Relaxed structures: Sn(100) on TaN(110) (rock salt structure)

The metal film is strained to fit the substrate, and the learned potential PET-MAD placed it. DFT then relaxed the substrate's upper half and the film's two nearest planes, with the rest of the film rigid.

The substrate's slab alone (36 N and 36 Ta atoms), relaxed in r2SCAN+rVV10:
72
Lattice="6.2042 0 0 0 13.1611 0 0 0 29.7185" pbc="T T F"
N 0 2.274 5.5
N 3.102 2.274 5.5
N 0 6.661 5.5
N 3.102 6.661 5.5
N 0 11.048 5.5
N 3.102 11.048 5.5
Ta 0 0.008 5.679
Ta 3.102 0.008 5.679
Ta 0 4.395 5.679
Ta 3.102 4.395 5.679
Ta 0 8.782 5.679
Ta 3.102 8.782 5.679
Ta 1.551 2.477 6.866
Ta 4.653 2.477 6.866
Ta 1.551 6.864 6.866
Ta 4.653 6.864 6.866
Ta 1.551 11.251 6.866
Ta 4.653 11.251 6.866
N 1.551 0.369 7.075
N 4.653 0.369 7.075
N 1.551 4.756 7.075
N 4.653 4.756 7.075
N 1.551 9.143 7.075
N 4.653 9.143 7.075
Ta 0 0 8.581
Ta 3.102 0 8.581
N 0 2.193 8.581
N 3.102 2.193 8.581
Ta 0 4.387 8.581
Ta 3.102 4.387 8.581
N 0 6.581 8.581
N 3.102 6.581 8.581
Ta 0 8.774 8.581
Ta 3.102 8.774 8.581
N 0 10.968 8.581
N 3.102 10.968 8.581
Ta 1.549 2.441 10.048
Ta 4.655 2.441 10.048
Ta 1.551 6.888 10.018
Ta 4.653 6.888 10.017
Ta 1.551 11.27 10.01
Ta 4.653 11.27 10.01
N 1.551 4.688 10.124
N 4.653 4.688 10.123
N 1.551 9.082 10.13
N 4.653 9.082 10.13
N 1.551 0.268 10.178
N 4.653 0.268 10.178
N 3.105 2.224 11.61
N 6.203 2.224 11.614
N 3.104 6.719 11.597
N 6.203 6.719 11.597
N 0 11.24 11.607
N 3.102 11.24 11.607
Ta 0 4.486 11.794
Ta 3.102 4.485 11.794
Ta 3.103 9.007 11.8
Ta 6.203 9.007 11.8
Ta 0 0.157 12.004
Ta 3.102 0.157 12.003
Ta 1.552 6.801 13.016
Ta 4.653 6.8 13.019
Ta 1.552 2.704 13.069
Ta 4.651 2.699 13.072
Ta 1.551 10.816 13.099
Ta 4.653 10.813 13.099
N 1.551 0.163 13.171
N 4.653 0.165 13.172
N 1.552 4.738 13.28
N 4.653 4.738 13.279
N 1.551 8.804 13.345
N 4.653 8.803 13.348

The substrate's slab alone (36 N and 36 Ta atoms), relaxed in r2SCAN+rVV10:
72
Lattice="6.2042 0 0 0 13.1611 0 0 0 29.7185" pbc="T T F"
N 0 2.274 5.5
N 3.102 2.274 5.5
N 0 6.661 5.5
N 3.102 6.661 5.5
N 0 11.048 5.5
N 3.102 11.048 5.5
Ta 0 0.008 5.679
Ta 3.102 0.008 5.679
Ta 0 4.395 5.679
Ta 3.102 4.395 5.679
Ta 0 8.782 5.679
Ta 3.102 8.782 5.679
Ta 1.551 2.477 6.866
Ta 4.653 2.477 6.866
Ta 1.551 6.864 6.866
Ta 4.653 6.864 6.866
Ta 1.551 11.251 6.866
Ta 4.653 11.251 6.866
N 1.551 0.369 7.075
N 4.653 0.369 7.075
N 1.551 4.756 7.075
N 4.653 4.756 7.075
N 1.551 9.143 7.075
N 4.653 9.143 7.075
Ta 0 0 8.581
Ta 3.102 0 8.581
N 0 2.193 8.581
N 3.102 2.193 8.581
Ta 0 4.387 8.581
Ta 3.102 4.387 8.581
N 0 6.581 8.581
N 3.102 6.581 8.581
Ta 0 8.774 8.581
Ta 3.102 8.774 8.581
N 0 10.968 8.581
N 3.102 10.968 8.581
N 1.552 0.284 10.105
N 4.652 0.284 10.105
Ta 1.553 2.462 10.071
Ta 4.65 2.462 10.071
N 1.55 4.675 10.103
N 4.654 4.675 10.103
Ta 1.544 6.85 10.073
Ta 4.66 6.85 10.073
N 1.552 9.059 10.105
N 4.652 9.059 10.105
Ta 1.548 11.234 10.07
Ta 4.655 11.234 10.069
N 0 2.119 11.576
N 3.102 2.12 11.581
N 0 6.507 11.584
N 3.102 6.512 11.574
N 0 10.899 11.58
N 3.102 10.901 11.575
Ta -0.001 0.015 11.813
Ta 3.102 0.015 11.816
Ta 0 4.403 11.811
Ta 3.102 4.405 11.809
Ta 0 8.791 11.809
Ta 3.102 8.794 11.81
Ta 1.55 2.477 12.989
Ta 4.654 2.477 12.989
Ta 1.553 6.863 12.99
Ta 4.651 6.863 12.99
Ta 1.552 11.234 12.99
Ta 4.652 11.234 12.991
N 1.55 0.219 13.178
N 4.654 0.218 13.178
N 1.551 4.615 13.182
N 4.652 4.615 13.182
N 1.551 9.002 13.187
N 4.653 9.001 13.187

The strained film alone (32 Sn atoms), relaxed in r2SCAN+rVV10:
32
Lattice="6.2042 0 0 0 13.1611 0 0 0 29.7185" pbc="T T F"
Sn 3.818 0.484 15.77
Sn 0.716 0.567 15.77
Sn 3.818 3.774 15.77
Sn 0.716 3.858 15.77
Sn 0.716 7.148 15.77
Sn 3.818 7.065 15.77
Sn 0.716 10.438 15.77
Sn 3.818 10.355 15.77
Sn 3.818 2.107 18.401
Sn 0.715 2.237 18.4
Sn 3.818 5.397 18.401
Sn 0.715 5.527 18.4
Sn 3.818 8.687 18.401
Sn 0.715 8.817 18.4
Sn 3.818 11.977 18.401
Sn 0.715 12.108 18.4
Sn 0.716 0.114 21.222
Sn 3.818 0.937 21.222
Sn 0.716 3.404 21.222
Sn 3.818 4.227 21.222
Sn 0.716 6.695 21.222
Sn 3.818 7.517 21.222
Sn 0.716 9.985 21.222
Sn 3.818 10.808 21.222
Sn 3.818 1.759 24.155
Sn 0.716 2.582 24.155
Sn 3.818 5.05 24.155
Sn 0.716 5.872 24.155
Sn 3.818 8.34 24.155
Sn 0.716 9.162 24.155
Sn 3.818 11.63 24.155
Sn 0.716 12.453 24.155
